Relaxed point defects in Tl8YNaTe6 (I4/m)

Each is one defect in a periodic cell, named by the atoms that it adds and removes. Nearby atoms may have rearranged, and its site needn't be the most stable one. Unless it was free, the lattice is the bulk crystal's, which may come from another functional.

One Te vacancy (Na4Te23Tl32Y4, charge +2), relaxed in r2SCAN+rVV10:
63
Lattice="-8.8375 -8.8375 0 8.8375 -8.8375 0 0 0 12.9923" pbc="T T T"
Te 6.068 -7.485 0.034
Te 1.361 -14.883 0.055
Te -6.065 -10.179 0.101
Te -1.354 -2.756 0.066
Tl -1.454 -14.309 2.115
Tl 1.304 -11.985 2.083
Tl 5.48 -10.275 2.113
Tl -3.196 -10.216 2.087
Tl 3.171 -7.54 2.059
Tl -5.456 -7.429 2.082
Tl -1.382 -5.632 2.073
Tl 1.399 -3.357 2.125
Te -0.011 -8.849 3.081
Te -4.421 -13.235 3.388
Te 4.429 -13.231 3.399
Tl 1.318 -14.48 4.371
Tl -1.196 -11.84 4.41
Tl -5.663 -10.134 4.396
Tl 3.047 -10.039 4.437
Tl -2.997 -7.685 4.441
Tl 5.643 -7.558 4.422
Tl 1.187 -5.787 4.442
Tl -1.3 -3.17 4.401
Te -1.577 -14.628 6.487
Te 1.566 -11.914 6.474
Te -3.055 -10.403 6.479
Te 5.802 -10.4 6.469
Na -0.001 -8.852 6.515
Te -5.817 -7.273 6.476
Te 3.046 -7.273 6.51
Te -1.565 -5.775 6.509
Y -4.423 -4.427 6.53
Y 4.407 -4.409 6.531
Te 1.571 -3.027 6.477
Na 8.807 -8.835 6.59
Tl 1.189 -14.646 8.573
Tl -1.218 -11.932 8.593
Tl -5.81 -9.98 8.569
Tl 3.019 -10.011 8.6
Tl -3.068 -7.641 8.607
Tl 5.775 -7.627 8.59
Tl 1.178 -5.774 8.607
Tl -1.225 -3.066 8.585
Te -4.419 -4.438 9.629
Te 4.422 -4.438 9.63
Te 0.007 -17.657 9.709
Te 0.004 -8.792 9.881
Tl -1.384 -14.407 10.905
Tl 1.417 -12.153 10.894
Tl -3.257 -10.178 10.902
Tl 5.581 -10.191 10.919
Tl -5.598 -7.407 10.893
Tl 3.232 -7.435 10.868
Tl -1.335 -5.564 10.901
Tl 1.435 -3.261 10.92
Y 0.001 -17.665 12.623
Te -2.862 -7.436 12.949
Te -1.407 -11.696 12.99
Te 2.857 -10.24 12.986
Y -0.004 -8.831 12.962
Te 1.397 -5.972 12.989
Na -4.403 -4.402 12.953
Na 4.412 -4.432 12.957

One Te vacancy (Na4Te23Tl32Y4, charge -2), loosely relaxed in r2SCAN+rVV10:
63
Lattice="-8.8375 -8.8375 0 8.8375 -8.8375 0 0 0 12.9923" pbc="T T T"
Te 6.007 -7.467 0.026
Te -1.409 -2.911 0.002
Te -1.58 -11.718 0.065
Y -0.32 -8.803 0.082
Te 1.368 -6.128 0.089
Na 4.353 -4.599 0.114
Tl 3.022 -8.635 1.298
Tl 1.303 -11.728 1.742
Tl -1.278 -14.377 2.095
Tl -5.776 -7.551 2.073
Tl 1.297 -3.159 2.084
Tl -3.382 -10.22 2.188
Tl -1.421 -5.618 2.166
Tl 5.869 -10.252 2.278
Te -0.115 -8.957 3.115
Te -0.013 -0.077 3.083
Te -4.397 -13.225 3.403
Te -4.406 -4.405 3.359
Tl 1.556 -6.007 3.954
Tl 5.665 -7.469 4.246
Tl 1.389 -14.332 4.265
Tl -1.123 -11.889 4.35
Tl 3.158 -9.983 4.407
Tl -5.811 -9.961 4.529
Tl -3.232 -7.597 4.47
Tl -1.023 -3.21 4.508
Te 5.869 -10.415 6.413
Na 0.004 -8.815 6.445
Na -0.035 -17.458 6.51
Te -1.586 -14.614 6.502
Y -4.381 -13.254 6.515
Te 1.602 -11.841 6.453
Te -2.993 -10.405 6.518
Te 3.043 -7.274 6.494
Te -1.54 -5.844 6.468
Y -4.347 -4.401 6.485
Te 1.576 -3.074 6.485
Te -5.869 -7.165 6.655
Tl 3.155 -10.154 8.606
Tl -5.837 -10.034 8.557
Tl -3.121 -7.603 8.559
Tl 5.732 -7.593 8.624
Tl 1.247 -5.803 8.583
Tl -1.184 -11.947 8.66
Tl -1.265 -3.009 8.679
Tl 1.453 -14.117 8.947
Te -4.31 -4.455 9.579
Te 4.39 -4.449 9.627
Te 0.001 -17.626 9.87
Te 0.028 -8.931 10.037
Tl -3.251 -10.198 10.817
Tl -5.714 -7.544 10.799
Tl -1.316 -14.416 10.93
Tl 3.059 -7.636 10.887
Tl -1.28 -5.682 10.869
Tl 1.404 -3.327 10.906
Tl 5.484 -10.065 11.054
Tl 1.826 -11.23 11.503
Te 1.365 -14.826 12.928
Y 8.798 -8.847 12.933
Te -2.995 -7.389 12.936
Te -6.018 -10.236 12.959
Na -4.426 -4.515 12.957

One Y vacancy (Na4Te24Tl32Y3, charge -3), relaxed in r2SCAN+rVV10:
63
Lattice="-8.8375 -8.8375 0 8.8375 -8.8375 0 0 0 12.9923" pbc="T T T"
Na -4.421 -13.251 0.001
Na 4.414 -13.256 0.004
Te -1.342 -11.693 0.011
Te -5.786 -10.337 0.019
Te -2.848 -7.496 0.021
Te -1.499 -3.044 0.02
Tl -1.179 -14.673 1.967
Tl 5.836 -10.017 1.987
Tl -5.915 -7.672 2.014
Tl 1.146 -2.936 2.003
Tl 1.386 -12.011 2.066
Tl -3.25 -10.281 2.08
Tl 3.176 -7.482 2.064
Tl -1.423 -5.577 2.098
Te 0.007 -8.863 3.129
Te 8.814 -8.849 3.316
Te -4.398 -13.26 3.416
Te 4.425 -13.221 3.412
Tl -1.209 -11.909 4.307
Tl 3.148 -10.077 4.331
Tl -3.059 -7.693 4.315
Tl 1.252 -5.664 4.335
Tl 1.242 -14.528 4.43
Tl -5.77 -10.08 4.402
Tl 5.792 -7.622 4.411
Tl -1.254 -3.011 4.401
Te -1.566 -14.604 6.509
Y 4.417 -13.255 6.496
Te 1.589 -11.824 6.491
Te -2.986 -10.421 6.482
Te 5.776 -10.398 6.514
Na -8.837 -8.836 6.495
Na -0.007 -8.834 6.492
Te -5.781 -7.275 6.473
Te 2.979 -7.255 6.508
Te -1.594 -5.848 6.5
Y 4.416 -4.419 6.496
Te 1.56 -3.069 6.479
Tl 1.25 -14.663 8.589
Tl -5.8 -10.051 8.578
Tl 5.77 -7.6 8.585
Tl -1.247 -3.143 8.561
Tl -1.251 -12.007 8.654
Tl 3.051 -9.976 8.676
Tl -3.154 -7.602 8.656
Tl 1.202 -5.766 8.684
Te -4.43 -4.454 9.579
Te 4.395 -4.41 9.576
Te -8.818 -8.822 9.672
Te -0.012 -8.814 9.857
Tl 1.425 -12.098 10.891
Tl -3.183 -10.193 10.925
Tl 3.253 -7.387 10.908
Tl -1.395 -5.661 10.919
Tl -1.154 -14.736 10.986
Tl 5.911 -9.999 10.978
Tl -5.836 -7.656 11.004
Tl 1.178 -3.005 11.023
Te 1.495 -14.631 12.97
Te 2.842 -10.176 12.969
Y -0.001 -8.837 12.989
Te 5.782 -7.331 12.971
Te 1.338 -5.98 12.975

One Tl vacancy (Na4Te24Tl31Y4, charge -1), relaxed in r2SCAN+rVV10:
63
Lattice="-8.8375 -8.8375 0 8.8375 -8.8375 0 0 0 12.9923" pbc="T T T"
Te 1.371 -14.831 0.013
Te -5.991 -10.233 0.002
Te -2.833 -7.473 0.007
Te 6 -7.439 0.042
Na 4.275 -13.22 0.132
Te 2.799 -10.289 0.141
Y 0.034 -8.93 0.051
Tl -1.319 -14.296 2.063
Tl -3.239 -10.282 2.121
Tl 5.621 -10.251 2.122
Tl -5.616 -7.53 2.075
Tl 3.217 -7.485 2.108
Tl -1.396 -5.571 2.084
Tl 1.325 -3.212 2.083
Te -8.828 -8.843 3.09
Te -0.011 -8.808 3.129
Te -4.414 -13.23 3.368
Te -4.412 -4.418 3.426
Tl 1.313 -14.407 4.237
Tl 2.937 -10.21 4.17
Tl -0.983 -11.793 4.311
Tl -5.779 -10.038 4.399
Tl -3.005 -7.674 4.378
Tl 5.835 -7.685 4.359
Tl 1.194 -5.729 4.41
Tl -1.17 -3.014 4.412
Te -2.967 -10.408 6.425
Te -5.856 -7.226 6.438
Na -0.006 -17.633 6.451
Te -1.562 -14.635 6.476
Y -4.392 -13.26 6.47
Te 1.583 -11.863 6.531
Te 5.808 -10.392 6.476
Na 0.023 -8.815 6.501
Te 3.032 -7.272 6.461
Te -1.562 -5.802 6.522
Y -4.4 -4.411 6.51
Te 1.578 -3.025 6.501
Tl -5.81 -9.926 8.545
Tl 1.178 -14.674 8.612
Tl -1.208 -11.926 8.597
Tl 3.017 -9.978 8.586
Tl -3.062 -7.667 8.569
Tl 5.743 -7.616 8.578
Tl 1.243 -5.844 8.628
Tl -1.221 -3.063 8.604
Te -4.427 -4.436 9.628
Te 4.405 -4.433 9.583
Te 0.005 -8.824 9.912
Te 0.001 0.001 9.861
Tl -1.36 -14.479 10.903
Tl -3.22 -10.162 10.89
Tl -5.598 -7.437 10.927
Tl -1.358 -5.639 10.9
Tl 1.419 -3.277 10.868
Tl 1.411 -12.112 10.963
Tl 5.531 -10.178 10.955
Tl 3.224 -7.564 10.99
Y 0.005 -17.661 12.976
Te -1.444 -11.707 12.967
Te 1.378 -5.996 12.987
Na 4.409 -4.434 12.981
Te -1.412 -2.847 12.984

One interstitial Te atom (Na4Te25Tl32Y4, charge -2), loosely relaxed in r2SCAN+rVV10:
65
Lattice="-8.8375 -8.8375 0 8.8375 -8.8375 0 0 0 12.9923" pbc="T T T"
Te 1.495 -14.833 0.13
Y -8.689 -8.88 0.126
Te -1.371 -2.806 0.093
Tl -3.59 -10.227 1.88
Tl -1.529 -14.341 2.026
Tl 5.475 -10 1.986
Tl 3.175 -7.462 1.955
Tl 1.385 -12.015 2.143
Tl 1.399 -3.658 2.068
Tl -1.48 -5.586 2.186
Te -6.78 -9.528 2.337
Tl -5.183 -6.945 2.402
Te 0.042 -8.814 3.079
Te 8.012 -8.471 3.271
Te -4.437 -13.192 3.389
Te 4.532 -12.823 3.375
Tl 1.055 -14.715 4.256
Tl -1.243 -11.783 4.267
Tl -1.121 -2.799 4.3
Tl -2.842 -8.064 4.449
Tl 3.081 -9.85 4.483
Tl 5.399 -7.423 4.512
Tl 1.16 -5.814 4.522
Tl -5.422 -10.171 4.915
Y 4.398 -13.186 6.422
Te 1.568 -11.89 6.368
Te -5.796 -7.191 6.386
Te -1.663 -5.806 6.36
Na -0.041 -17.615 6.487
Te -1.572 -14.588 6.476
Te 5.809 -10.357 6.503
Y 4.405 -4.413 6.527
Na 0.08 -8.965 6.614
Te 1.515 -3.077 6.628
Te -2.752 -10.473 6.703
Te 2.883 -7.233 6.721
Tl -3.136 -7.577 8.549
Tl 1.336 -14.64 8.566
Tl 3.062 -10.132 8.605
Tl 5.827 -7.599 8.601
Tl 0.829 -5.96 8.601
Tl -1.288 -3.107 8.557
Tl -1.045 -12.121 8.658
Tl -5.885 -9.92 8.702
Te 4.393 -13.261 9.53
Te 4.472 -4.507 9.552
Te 0.036 -8.897 9.879
Te -8.814 -8.815 9.883
Tl -3.085 -10.316 10.571
Tl 1.365 -3.488 10.616
Tl 3.177 -7.518 10.735
Tl -1.146 -14.552 10.92
Tl 5.784 -10.109 10.875
Tl 1.365 -12.146 10.972
Tl -5.569 -7.452 10.971
Tl -1.468 -5.508 10.963
Te -5.842 -10.457 12.308
Te 6.011 -7.441 12.831
Te 1.319 -6.091 12.821
Na 4.476 -4.479 12.757
Na 4.422 -13.077 12.935
Te -1.414 -11.697 12.905
Te 2.777 -10.183 12.933
Y -0.104 -8.888 12.945
Te -2.892 -7.449 12.957

One interstitial Na atom (Na5Te24Tl32Y4, charge +1), relaxed in r2SCAN+rVV10:
65
Lattice="-8.8375 -8.8375 0 8.8375 -8.8375 0 0 0 12.9923" pbc="T T T"
Te 1.507 -14.855 0.131
Te -6.012 -10.153 0.052
Na -4.416 -13.223 0.16
Na -4.587 -6.365 1.584
Tl 5.518 -10.188 2.03
Tl -3.141 -10.021 1.996
Tl 3.126 -7.56 2.05
Tl -1.18 -5.731 2.013
Tl -1.315 -14.456 2.115
Tl 1.31 -11.89 2.055
Tl 1.277 -3.167 2.083
Tl -6.406 -8.157 2.735
Te 8.47 -8.977 3.045
Te -0.004 -8.825 3.001
Te -4.359 -13.283 3.465
Te 4.499 -13.072 3.535
Tl 1.358 -14.307 4.431
Tl -1.262 -11.862 4.352
Tl 5.677 -7.612 4.424
Tl -1.255 -3.195 4.422
Tl -5.427 -10.471 4.517
Tl 3.113 -10.027 4.46
Tl -3.074 -7.614 4.451
Tl 1.317 -5.677 4.451
Na -8.801 -8.833 6.321
Na 0.028 -8.797 6.383
Te -1.516 -14.655 6.463
Te 1.603 -11.847 6.517
Te -2.999 -10.424 6.543
Te 5.842 -10.399 6.504
Te -5.809 -7.262 6.461
Te 3.033 -7.286 6.556
Te -1.549 -5.837 6.554
Y 4.487 -4.491 6.62
Y -4.383 -4.418 6.611
Te 1.63 -3.09 6.555
Tl 1.129 -14.716 8.545
Tl 5.858 -7.695 8.52
Tl -1.037 -11.843 8.6
Tl -5.841 -9.872 8.567
Tl -1.079 -2.974 8.552
Tl 2.981 -9.95 8.695
Tl -2.984 -7.679 8.678
Tl 1.157 -5.883 8.655
Te -4.369 -13.274 9.683
Te -4.401 -4.431 9.651
Te 0.022 -17.634 9.815
Te 0.008 -8.84 9.764
Tl 5.696 -10.105 10.822
Tl 3.363 -7.335 10.845
Tl -1.346 -5.407 10.831
Tl -1.439 -14.38 10.852
Tl 1.406 -12.308 10.94
Tl -3.282 -10.286 10.868
Tl -5.593 -7.388 10.882
Tl 1.496 -3.259 10.884
Na 4.521 -12.803 12.68
Te -2.698 -7.497 12.74
Y 0.064 -8.858 12.845
Y -0.034 -17.625 12.887
Te 2.852 -10.189 12.87
Te 1.425 -5.961 12.935
Te -1.373 -11.696 12.988
Te 5.987 -7.403 12.959
Te -1.36 -2.813 12.967

One interstitial Y atom (Na4Te24Tl32Y5, charge +3), relaxed in r2SCAN+rVV10:
65
Lattice="-8.8375 -8.8375 0 8.8375 -8.8375 0 0 0 12.9923" pbc="T T T"
Te 1.338 -14.86 0.018
Na -4.365 -13.226 0.002
Te -1.448 -11.744 0.009
Te 5.99 -7.455 0.025
Te -6.139 -10.393 0.368
Tl 0.848 -4.22 1.296
Tl 3.123 -7.485 1.914
Tl 1.321 -12.003 2.05
Tl -1.811 -5.623 2.042
Tl -1.404 -14.395 2.111
Tl 5.556 -10.217 2.053
Tl -3.189 -10.126 2.08
Tl -5.648 -7.468 2.117
Te 0.035 -8.758 3.027
Te 8.81 -8.856 3.126
Te 4.409 -13.173 3.409
Te -4.579 -13.072 3.395
Y 1.77 -2.414 3.405
Tl -1.19 -11.771 4.348
Tl 5.706 -7.611 4.323
Tl 1.231 -14.491 4.398
Tl 3.026 -9.956 4.354
Tl -2.708 -7.543 4.428
Tl 1.111 -5.797 4.41
Tl -1.363 -3.149 4.398
Tl -5.15 -9.46 4.851
Na 0.047 -17.578 6.398
Te -1.584 -14.571 6.363
Te 1.571 -11.819 6.431
Te 5.854 -10.331 6.403
Te 1.63 -2.864 6.439
Y -4.421 -13.21 6.511
Y 4.429 -13.118 6.542
Na 0.066 -8.86 6.498
Te 2.997 -7.188 6.456
Te -2.899 -10.365 6.613
Te -5.782 -7.095 6.594
Te -1.534 -5.689 6.567
Tl 5.975 -7.683 8.419
Tl 2.929 -9.879 8.544
Tl 1.109 -14.647 8.645
Tl -1.113 -12.001 8.623
Tl -5.837 -9.801 8.628
Tl -3.012 -7.631 8.613
Tl -1.107 -2.944 8.551
Tl 1.153 -5.927 8.708
Te -4.405 -13.205 9.596
Te 4.328 -13.213 9.617
Te -0.065 -8.922 9.788
Te -8.803 -8.815 9.866
Tl 3.679 -7.371 10.673
Tl 5.509 -10.229 10.757
Tl -1.547 -5.53 10.768
Tl 1.49 -3.205 10.781
Tl -1.37 -14.494 10.927
Tl 1.382 -12.132 10.913
Tl -3.253 -10.218 10.87
Tl -5.573 -7.336 10.905
Te 1.379 -6.261 12.414
Te -1.515 -2.867 12.839
Te 2.813 -10.199 12.947
Y -0.09 -8.952 12.871
Te -2.928 -7.484 12.893
Na 4.27 -13.179 12.952
Y -0.016 -0.043 12.981

One interstitial Tl atom (Na4Te24Tl33Y4, charge +3), loosely relaxed in r2SCAN+rVV10:
65
Lattice="-8.8375 -8.8375 0 8.8375 -8.8375 0 0 0 12.9923" pbc="T T T"
Te -2.883 -7.477 0.038
Tl -6.361 -7.957 1.717
Tl 5.595 -10.113 1.918
Tl -1.451 -14.454 1.964
Tl 1.336 -12.143 2.042
Tl -3.304 -10.276 1.977
Tl 3.295 -7.418 2.019
Tl -1.368 -5.541 2.03
Tl 1.294 -3.203 1.99
Te 8.714 -8.896 2.946
Te 0.227 -8.987 3.079
Te -4.429 -13.233 3.356
Te 4.504 -12.958 3.352
Tl -4.629 -6.931 3.724
Tl -1.266 -11.959 4.319
Tl 1.273 -5.732 4.344
Tl 0.984 -14.576 4.438
Tl -5.713 -10.226 4.391
Tl 3.179 -9.959 4.415
Tl 5.812 -7.668 4.411
Tl -1.158 -3.032 4.37
Tl -2.171 -8.13 4.451
Te 1.604 -11.889 6.407
Te -2.988 -10.357 6.441
Te -1.538 -5.864 6.413
Na 0.04 -0.056 6.434
Te -1.589 -14.637 6.488
Te 5.879 -10.401 6.508
Te 3.042 -7.264 6.491
Te -5.799 -7.214 6.494
Y 4.387 -4.466 6.474
Te 1.562 -3.084 6.475
Y 4.446 -13.182 6.552
Na 0.239 -8.967 6.649
Tl 1.109 -14.551 8.523
Tl 3.049 -10.006 8.53
Tl 1.048 -5.892 8.501
Tl -1.194 -11.866 8.567
Tl -5.805 -10.053 8.572
Tl -3.008 -7.66 8.552
Tl 5.825 -7.713 8.608
Tl -1.142 -3.028 8.624
Te -4.401 -13.209 9.557
Te -4.427 -4.44 9.597
Te -8.828 -8.839 9.692
Te 0.008 -8.836 9.843
Tl -5.633 -7.405 10.713
Tl -1.449 -14.38 10.778
Tl 5.474 -10.274 10.842
Tl 3.177 -7.393 10.757
Tl 1.42 -3.499 10.787
Tl 1.391 -12.038 10.854
Tl -3.207 -10.102 10.888
Tl -1.445 -5.645 10.891
Y 8.639 -8.898 12.705
Te 1.309 -14.841 12.836
Te -6.079 -10.243 12.809
Te 5.909 -7.436 12.826
Te -1.4 -11.704 12.928
Y -0.043 -8.826 12.904
Na -4.466 -4.502 12.944
Na 4.423 -4.436 12.904
Te -1.446 -2.901 12.915
Te 2.795 -10.221 12.983
Te 1.392 -5.992 12.966

One interstitial Tl atom (Na4Te24Tl33Y4, charge +1), loosely relaxed in r2SCAN+rVV10:
65
Lattice="-8.8375 -8.8375 0 8.8375 -8.8375 0 0 0 12.9923" pbc="T T T"
Na -4.355 -13.138 0.008
Na 4.409 -13.193 0.077
Tl 3.199 -8.014 1.829
Tl -1.27 -14.309 1.992
Tl 1.364 -11.901 2.013
Tl -1.32 -5.541 1.967
Tl 5.776 -10.185 2.138
Tl -3.085 -9.948 2.063
Tl -5.684 -7.496 2.074
Tl 0.995 -2.472 2.194
Tl 2.166 -5.249 2.691
Te 0.017 -8.767 2.936
Te -0.093 -17.483 3
Te -4.005 -13.018 3.447
Te 4.449 -13.17 3.465
Tl 5.698 -7.476 4.305
Tl 1.246 -14.428 4.378
Tl -1.076 -11.738 4.373
Tl -5.586 -10.06 4.405
Tl 3.128 -10.032 4.471
Tl -3.099 -7.404 4.462
Tl -1.333 -3.189 4.518
Tl 0.57 -6.061 4.991
Na 0.005 -17.641 6.26
Te -1.557 -14.592 6.442
Te 1.583 -3.055 6.394
Te -3.045 -10.357 6.451
Te 5.784 -10.331 6.47
Na -0.072 -8.947 6.542
Te -5.853 -7.209 6.453
Te 3.043 -7.224 6.522
Y -4.412 -13.227 6.55
Y 4.298 -13.149 6.601
Te 1.534 -11.76 6.551
Te -1.827 -5.71 6.897
Tl 1.03 -14.706 8.52
Tl -5.937 -9.935 8.539
Tl 5.897 -7.68 8.506
Tl -1.211 -11.813 8.598
Tl -3.163 -7.878 8.627
Tl -1.105 -2.886 8.571
Tl 2.934 -9.832 8.683
Tl 1.2 -5.828 8.745
Te -4.418 -13.185 9.635
Te 4.367 -13.158 9.695
Te -0.083 -8.774 9.743
Te 0.016 -17.574 9.774
Tl 1.413 -12.238 10.748
Tl -1.51 -5.472 10.743
Tl -1.448 -14.308 10.845
Tl 5.597 -10.189 10.822
Tl -5.587 -7.295 10.81
Tl 3.484 -7.323 10.796
Tl -3.355 -10.191 10.942
Tl 1.404 -3.219 10.899
Te 1.44 -5.993 12.716
Y -0.016 -17.517 12.847
Te 2.805 -10.237 12.766
Y -0.025 -8.771 12.788
Te 1.426 -14.732 12.944
Te -2.865 -7.342 12.9
Te -1.401 -11.606 12.961
Te -6.039 -10.121 12.984
Te 5.982 -7.356 12.951
Te -1.337 -2.758 12.95

One interstitial Tl atom (Na4Te24Tl33Y4, charge +2, atomic moments summing to 0.7 μB), loosely relaxed in r2SCAN+rVV10:
65
Lattice="-8.8375 -8.8375 0 8.8375 -8.8375 0 0 0 12.9923" pbc="T T T"
Te -2.898 -7.482 0.044
Tl -6.258 -7.993 1.67
Tl 5.612 -10.076 1.921
Tl -1.437 -14.466 1.958
Tl 1.347 -12.144 2.039
Tl -3.327 -10.271 1.972
Tl 3.298 -7.437 1.99
Tl -1.398 -5.525 2.049
Tl 1.307 -3.19 1.999
Te 8.736 -8.891 2.938
Te 0.305 -9.015 2.999
Te -4.432 -13.22 3.363
Te 4.49 -12.855 3.352
Tl -4.571 -6.856 3.783
Tl -1.268 -11.953 4.316
Tl 1.261 -5.736 4.349
Tl 1 -14.597 4.447
Tl -5.703 -10.171 4.423
Tl 3.187 -9.929 4.419
Tl -2.135 -8.194 4.449
Tl 5.822 -7.661 4.402
Tl -1.163 -3.007 4.361
Te 1.599 -11.888 6.4
Te -1.58 -5.819 6.419
Na 0.042 -0.052 6.436
Te -1.577 -14.639 6.499
Y 4.442 -13.179 6.537
Te -3.034 -10.416 6.479
Te 5.885 -10.391 6.514
Te 3.029 -7.267 6.499
Y 4.389 -4.468 6.493
Te 1.567 -3.077 6.469
Na 0.241 -8.967 6.644
Te -5.829 -7.22 6.552
Tl 3.048 -10.003 8.53
Tl -3.029 -7.658 8.531
Tl 1.031 -5.886 8.499
Tl 1.116 -14.56 8.566
Tl -1.179 -11.878 8.559
Tl -5.827 -10.044 8.583
Tl 5.849 -7.731 8.623
Tl -1.161 -3.031 8.622
Te -4.422 -13.237 9.57
Te -4.436 -4.44 9.588
Te -8.826 -8.833 9.706
Te 0.004 -8.845 9.832
Tl -5.632 -7.419 10.732
Tl -1.45 -14.36 10.773
Tl 3.179 -7.391 10.753
Tl 1.409 -3.511 10.774
Tl 1.379 -12.051 10.858
Tl 5.455 -10.289 10.852
Tl -3.218 -10.125 10.862
Tl -1.456 -5.644 10.879
Y 8.653 -8.906 12.724
Te 1.279 -14.865 12.819
Te -6.083 -10.31 12.764
Te 5.924 -7.413 12.801
Te -1.414 -11.694 12.937
Y -0.04 -8.826 12.893
Na 4.41 -4.435 12.917
Te -1.453 -2.915 12.913
Te 2.811 -10.228 12.956
Te 1.376 -5.996 12.96
Na -4.487 -4.505 12.952

Te in place of one Na atom (Na3Te25Tl32Y4, charge +1), loosely relaxed in r2SCAN+rVV10:
64
Lattice="-8.8375 -8.8375 0 8.8375 -8.8375 0 0 0 12.9923" pbc="T T T"
Te -1.42 -11.685 0.015
Te 5.977 -7.444 0.023
Te -1.363 -2.819 0.02
Te 1.436 -14.858 0.056
Te -6.028 -10.208 0.077
Na -4.354 -4.391 0.06
Na 4.373 -4.461 0.156
Tl 2.927 -7.771 1.972
Tl -1.348 -14.344 2.073
Tl 1.354 -11.982 2.11
Tl 5.62 -10.21 2.101
Tl -3.227 -10.133 2.077
Tl -5.393 -7.431 2.063
Tl -1.319 -5.659 2.06
Tl 1.316 -3.161 2.213
Te -0.02 -8.893 3.04
Te -8.495 -8.677 2.958
Te -4.457 -13.015 3.407
Te -4.344 -4.368 3.481
Tl 5.295 -7.193 4.043
Tl 1.314 -14.504 4.414
Tl -1.183 -11.797 4.37
Tl 1.317 -5.772 4.412
Tl 3.215 -10.109 4.547
Tl -5.709 -9.963 4.5
Tl -2.974 -7.664 4.495
Tl -1.312 -3.287 4.547
Te 7.717 -8.849 5.406
Te -1.52 -14.686 6.43
Na 0.055 -8.821 6.427
Te 1.656 -3.143 6.449
Y -4.402 -13.231 6.536
Te 1.587 -11.892 6.53
Te -5.795 -7.279 6.514
Te 3.083 -7.295 6.536
Te -2.967 -10.42 6.565
Te -1.52 -5.816 6.606
Y -4.438 -4.561 6.632
Te 5.599 -10.554 6.831
Tl -6.002 -9.892 8.531
Tl 1.04 -14.816 8.552
Tl -1.077 -11.872 8.598
Tl -3.03 -7.789 8.635
Tl 1.229 -5.85 8.641
Tl -0.893 -2.941 8.563
Tl 5.842 -7.643 8.658
Tl 2.86 -9.981 8.752
Te 4.464 -4.484 9.64
Te -4.42 -4.456 9.71
Te -0.065 -8.868 9.816
Te -0.025 -17.648 9.851
Tl 5.608 -10.26 10.839
Tl -1.414 -5.483 10.775
Tl 1.468 -12.351 10.908
Tl -3.385 -10.312 10.898
Tl -5.571 -7.39 10.871
Tl 3.316 -7.398 10.923
Tl -1.422 -14.333 10.961
Tl 1.497 -3.307 10.961
Y 8.789 -8.817 12.833
Te 2.834 -10.271 12.933
Y -0.039 -8.862 12.891
Te -2.811 -7.397 12.878
Te 1.368 -5.999 12.976

Te in place of one Na atom (Na3Te25Tl32Y4, charge +3), loosely relaxed in r2SCAN+rVV10:
64
Lattice="-8.8375 -8.8375 0 8.8375 -8.8375 0 0 0 12.9923" pbc="T T T"
Te 1.36 -14.882 0.027
Te 2.842 -10.22 0.002
Te 6.06 -7.454 0.014
Te 1.363 -5.984 0.018
Te -1.362 -2.78 0.03
Te -6.079 -10.188 0.058
Na -4.371 -4.389 0.051
Na 4.392 -4.419 0.053
Tl 1.314 -12.041 2.048
Tl 3.211 -7.544 2.004
Tl -1.418 -14.319 2.092
Tl -3.227 -10.208 2.067
Tl 5.608 -10.212 2.141
Tl -5.564 -7.486 2.086
Tl -1.377 -5.705 2.059
Tl 1.311 -3.275 2.109
Te -0.022 -8.869 3.096
Te -4.433 -13.207 3.419
Te 8.824 -8.841 3.395
Te 4.431 -13.204 3.462
Tl 2.975 -10.024 4.331
Tl 5.65 -7.448 4.35
Tl 1.248 -14.465 4.393
Tl -1.19 -11.804 4.426
Tl -5.721 -10.151 4.399
Tl -3.021 -7.718 4.408
Tl 1.235 -5.833 4.4
Tl -1.312 -3.313 4.364
Te 8.648 -8.917 6.176
Te 6.045 -10.154 6.431
Te -1.547 -14.541 6.496
Te 1.659 -11.85 6.525
Te -3.062 -10.391 6.515
Na -0.007 -8.846 6.485
Te -5.878 -7.343 6.48
Te 3.048 -7.309 6.513
Te -1.602 -5.83 6.524
Y -4.5 -4.629 6.532
Y 4.406 -4.414 6.531
Te 1.533 -3.15 6.465
Tl 1.125 -14.671 8.574
Tl -1.147 -11.835 8.587
Tl -5.875 -10.029 8.568
Tl -3.043 -7.713 8.639
Tl 5.786 -7.532 8.634
Tl 1.136 -5.871 8.577
Tl -1.182 -3.095 8.61
Tl 2.951 -9.91 8.68
Te -4.382 -4.396 9.592
Te 4.419 -4.446 9.62
Te 8.822 -8.827 9.693
Te -0.011 -8.819 9.843
Tl -1.397 -14.326 10.908
Tl 1.464 -12.189 10.901
Tl -3.318 -10.209 10.925
Tl 5.562 -10.169 10.913
Tl -5.586 -7.38 10.859
Tl 3.247 -7.398 10.931
Tl -1.404 -5.581 10.885
Tl 1.447 -3.349 10.918
Y 8.825 -8.834 12.642
Te -2.875 -7.458 12.946
Te -1.418 -11.684 12.977
Y -0.011 -8.854 12.955
